Relaxed point defects in C37W35 (Amm2)

Each is one defect in a periodic cell, named by the atoms that it adds and removes. Nearby atoms may have rearranged, and its site needn't be the most stable one. Unless it was free, the lattice is the bulk crystal's, which may come from another functional.

One interstitial H atom (C37HW35), relaxed in r2SCAN with the lattice free:
73
Lattice="0 -8.7514 0 0 13.1271 -7.5876 11.3103 0 0" pbc="T T T"
W 5.651 7.286 -7.586
W 5.651 10.21 -7.586
C 11.306 4.372 -6.6
C 4.238 1.46 -5.895
C 7.064 1.46 -5.895
C 1.337 4.372 -5.885
C 4.212 4.372 -5.918
C 7.09 4.372 -5.918
C 9.965 4.372 -5.885
C 1.401 7.29 -5.9
C 4.238 7.284 -5.895
C 7.064 7.284 -5.895
C 9.901 7.29 -5.9
C 1.401 10.206 -5.9
C 9.901 10.206 -5.9
W 5.651 -0.003 -5.056
W 2.811 2.908 -5.056
W 5.651 2.92 -5.063
W 8.491 2.908 -5.056
W 2.811 5.837 -5.056
W 5.651 5.825 -5.063
W 8.491 5.837 -5.056
W 2.826 8.748 -5.056
W 8.476 8.748 -5.056
W 11.306 -0.003 -5.04
W 11.306 2.874 -4.985
W 11.306 5.871 -4.985
C 1.406 -2.908 -3.355
C 9.896 -2.908 -3.355
C 1.402 -0.003 -3.353
C 4.253 -0.003 -3.377
C 7.049 -0.003 -3.377
C 9.9 -0.003 -3.353
C 1.406 2.902 -3.355
C 4.236 2.917 -3.379
C 7.066 2.917 -3.379
C 9.896 2.902 -3.355
C 4.236 5.828 -3.379
C 7.066 5.828 -3.379
W 11.306 -4.379 -2.51
W 2.827 -1.471 -2.53
W 5.651 -1.463 -2.53
W 8.475 -1.471 -2.53
W 11.306 -1.465 -2.473
W 2.827 1.464 -2.53
W 5.651 1.456 -2.53
W 8.475 1.464 -2.53
W 11.306 1.458 -2.473
W 2.825 4.372 -2.534
W 5.651 4.372 -2.532
W 8.477 4.372 -2.534
C 1.48 -1.546 -0.896
C 9.822 -1.546 -0.896
C 1.48 1.539 -0.896
C 9.822 1.539 -0.896
C 1.393 -4.379 -0.825
C 4.243 -4.379 -0.846
C 7.059 -4.379 -0.846
C 9.909 -4.379 -0.825
C 4.234 -1.458 -0.845
C 7.068 -1.458 -0.845
C 4.234 1.452 -0.845
C 7.068 1.452 -0.845
H 11.306 -0.003 -0.066
W 11.306 -5.854 -0.001
W 2.824 -5.836 -0.008
W 8.478 -5.836 -0.008
W 2.824 -2.922 -0.008
W 8.478 -2.922 -0.008
W 11.306 -2.903 -0.001
W 2.782 -0.003 -0.028
W 5.651 -0.003 -0.004
W 8.521 -0.003 -0.028
